Relaxed structures: R-3m Ti5Al2C3(0001) on P3112 V6C5(0001)

3 cells of Ti5Al2C3(0001) on 1 of V6C5(0001), with [1-100] along [11-20]; the film is strained by −4.3% and −4.3% in the plane and +2.3% along its normal. The learned potential PET-MAD placed the film on the substrate, for up to three pairs of terminations. DFT then relaxed up to 6 Å on each side of the interface, with the rest of the substrate held and the rest of the film rigid, and the same atoms of each slab alone.

The interface (6 Al, 24 C, 15 Ti and 18 V atoms), relaxed in r2SCAN+rVV10:
63
Lattice="5.0746 0 0 -2.5373 4.3947 0 0 0 43.2" pbc="T T F"
C 1.678 1.011 6.832
V 3.241 0.992 7.931
V -1.624 4.042 7.929
V 0.9 2.354 8.032
C -0.002 0.986 9.04
C 2.537 2.451 9.04
C 0 3.914 9.029
V -0.956 2.45 10.191
V 1.745 4.01 10.191
V 1.753 0.875 10.277
C 3.393 0.968 11.43
C -1.685 3.898 11.43
V -0.07 0.863 12.648
V 2.672 2.443 12.636
V -0.061 4.011 12.721
C 1.692 0.977 13.814
C -0.824 2.454 13.814
C 1.673 3.896 13.814
V 0.906 2.336 14.907
V 3.452 1.092 14.992
V -1.825 3.903 14.98
C 0.001 0.985 16.195
C 2.531 2.446 16.195
V 1.624 1.083 17.429
V -0.91 2.336 17.444
V 1.818 3.906 17.396
C 3.369 0.975 18.579
C 0.83 2.449 18.573
C -1.687 3.908 18.584
V 0.069 3.91 19.623
V -0.052 0.908 19.711
V 2.48 2.512 19.708
C 1.659 3.907 20.93
Ti 3.369 0.941 22.235
Ti 0.829 2.479 22.233
Ti -1.77 3.907 22.243
C -0.039 0.974 23.403
C 2.499 2.444 23.402
C -0.034 3.907 23.398
Ti 1.654 0.978 24.679
Ti -0.882 2.442 24.679
Ti 1.655 3.906 24.702
C 3.349 0.975 26.009
C 0.811 2.445 26.008
C -1.731 3.908 26.009
Ti -0.038 0.975 27.13
Ti 2.499 2.439 27.13
Ti -0.038 3.904 27.13
Al 1.654 0.978 29.443
Al -0.883 2.442 29.443
Al 1.654 3.907 29.443
Ti -0.035 0.972 31.723
Ti 2.502 2.437 31.723
Ti -0.035 3.902 31.723
C 3.347 0.97 32.903
C 0.81 2.435 32.903
C -1.727 3.9 32.903
Ti 1.656 0.971 34.093
Ti -0.881 2.436 34.093
Ti 1.656 3.901 34.093
Al -0.03 0.97 36.361
Al 2.507 2.435 36.361
Al -0.03 3.9 36.361

The strained slab of R-3m Ti5Al2C3(0001) alone (6 Al, 9 C and 15 Ti atoms), relaxed in r2SCAN+rVV10:
30
Lattice="5.0746 0 0 -2.5373 4.3947 0 0 0 28" pbc="T T F"
Ti 3.352 0.979 6.981
Ti 0.814 2.443 6.981
Ti -1.723 3.908 6.981
C -0.033 0.976 8.081
C 2.504 2.441 8.081
C -0.033 3.906 8.081
Ti 1.659 0.977 9.407
Ti -0.878 2.442 9.407
Ti 1.659 3.907 9.407
C 3.351 0.978 10.715
C 0.814 2.443 10.715
C -1.723 3.908 10.715
Ti -0.034 0.975 11.836
Ti 2.503 2.44 11.836
Ti -0.034 3.905 11.836
Al 1.658 0.978 14.148
Al -0.879 2.443 14.148
Al 1.658 3.908 14.148
Ti -0.031 0.973 16.428
Ti 2.507 2.438 16.428
Ti -0.031 3.902 16.428
C 3.352 0.971 17.608
C 0.814 2.436 17.608
C -1.723 3.901 17.608
Ti 1.66 0.971 18.799
Ti -0.877 2.436 18.799
Ti 1.661 3.901 18.799
Al -0.026 0.97 21.067
Al 2.511 2.435 21.067
Al -0.026 3.9 21.067
